Relaxed crystal structures

NaMoSi2O6 (P-1), relaxed in r2SCAN:
{"group": "P-1", "cell": {"a": 6.673, "b": 6.638, "c": 5.212, "alpha": 103.35, "beta": 100.37, "gamma": 82.87}, "sites": [["Na", "2i", 0.6958, 0.3118, 0.2419], ["Mo", "2i", 0.0773, 0.9191, 0.2832], ["Si", "2i", 0.1971, 0.3854, 0.2407], ["Si", "2i", 0.6038, 0.7937, 0.2596], ["O", "2i", 0.0384, 0.2039, 0.136], ["O", "2i", 0.7662, 0.9715, 0.3325], ["O", "2i", 0.0972, 0.6164, 0.33], ["O", "2i", 0.3716, 0.8775, 0.1917], ["O", "2i", 0.3375, 0.3734, 0.0085], ["O", "2i", 0.6394, 0.6656, 0.4997]]}

NaMoSi2O6 (C2/c), relaxed in r2SCAN:
{"group": "C2/c", "cell": {"a": 10.032, "b": 8.818, "c": 5.201, "beta": 105.72}, "sites": [["Na", "4e", 0, 0.3097, 0.25], ["Mo", "4e", 0, 0.9182, 0.25], ["Si", "8f", 0.2967, 0.0946, 0.2405], ["O", "8f", 0.1276, 0.0932, 0.1521], ["O", "8f", 0.3665, 0.2558, 0.3228], ["O", "8f", 0.3519, 0.0174, 0.0015]]}

NaGe2MoO6 (P-1), relaxed in r2SCAN:
{"group": "P-1", "cell": {"a": 6.803, "b": 6.791, "c": 5.343, "alpha": 102.78, "beta": 98.87, "gamma": 82.07}, "sites": [["Na", "2i", 0.6878, 0.3114, 0.2446], ["Mo", "2i", 0.0759, 0.9213, 0.2837], ["Ge", "2i", 0.1857, 0.3902, 0.2329], ["Ge", "2i", 0.602, 0.7961, 0.2716], ["O", "2i", 0.0292, 0.1948, 0.1239], ["O", "2i", 0.7728, 0.9802, 0.3458], ["O", "2i", 0.0831, 0.6325, 0.3566], ["O", "2i", 0.3606, 0.8846, 0.1731], ["O", "2i", 0.3215, 0.4026, 0.9812], ["O", "2i", 0.6147, 0.6716, 0.5308]]}

NaRuB2O6 (P21), relaxed in r2SCAN:
{"group": "P2_1", "cell": {"a": 3.69, "b": 8.804, "c": 7.116, "beta": 86.82}, "sites": [["Na", "2a", 0.3534, 0.655, 0.7752], ["Ru", "2a", 0.8502, 0.0238, 0.7795], ["B", "2a", 0.0687, 0.3354, 0.8519], ["B", "2a", 0.0617, 0.2704, 0.5156], ["O", "2a", 0.3495, 0.0217, 0.7766], ["O", "2a", 0.1697, 0.357, 0.6627], ["O", "2a", 0.8488, 0.2197, 0.9131], ["O", "2a", 0.8767, 0.1365, 0.5417], ["O", "2a", 0.2033, 0.4417, 0.9658], ["O", "2a", 0.1368, 0.3143, 0.3332]]}

NaOsB2O6 (P21), relaxed in r2SCAN:
{"group": "P2_1", "cell": {"a": 3.714, "b": 8.864, "c": 7.115, "beta": 86.65}, "sites": [["Na", "2a", 0.3509, 0.655, 0.7731], ["Os", "2a", 0.8527, 0.0248, 0.7797], ["B", "2a", 0.0688, 0.3361, 0.8514], ["B", "2a", 0.0624, 0.271, 0.5148], ["O", "2a", 0.3527, 0.0232, 0.7774], ["O", "2a", 0.1691, 0.3571, 0.6619], ["O", "2a", 0.8528, 0.2205, 0.9136], ["O", "2a", 0.8839, 0.1369, 0.5394], ["O", "2a", 0.1997, 0.4429, 0.9645], ["O", "2a", 0.1349, 0.3166, 0.3326]]}
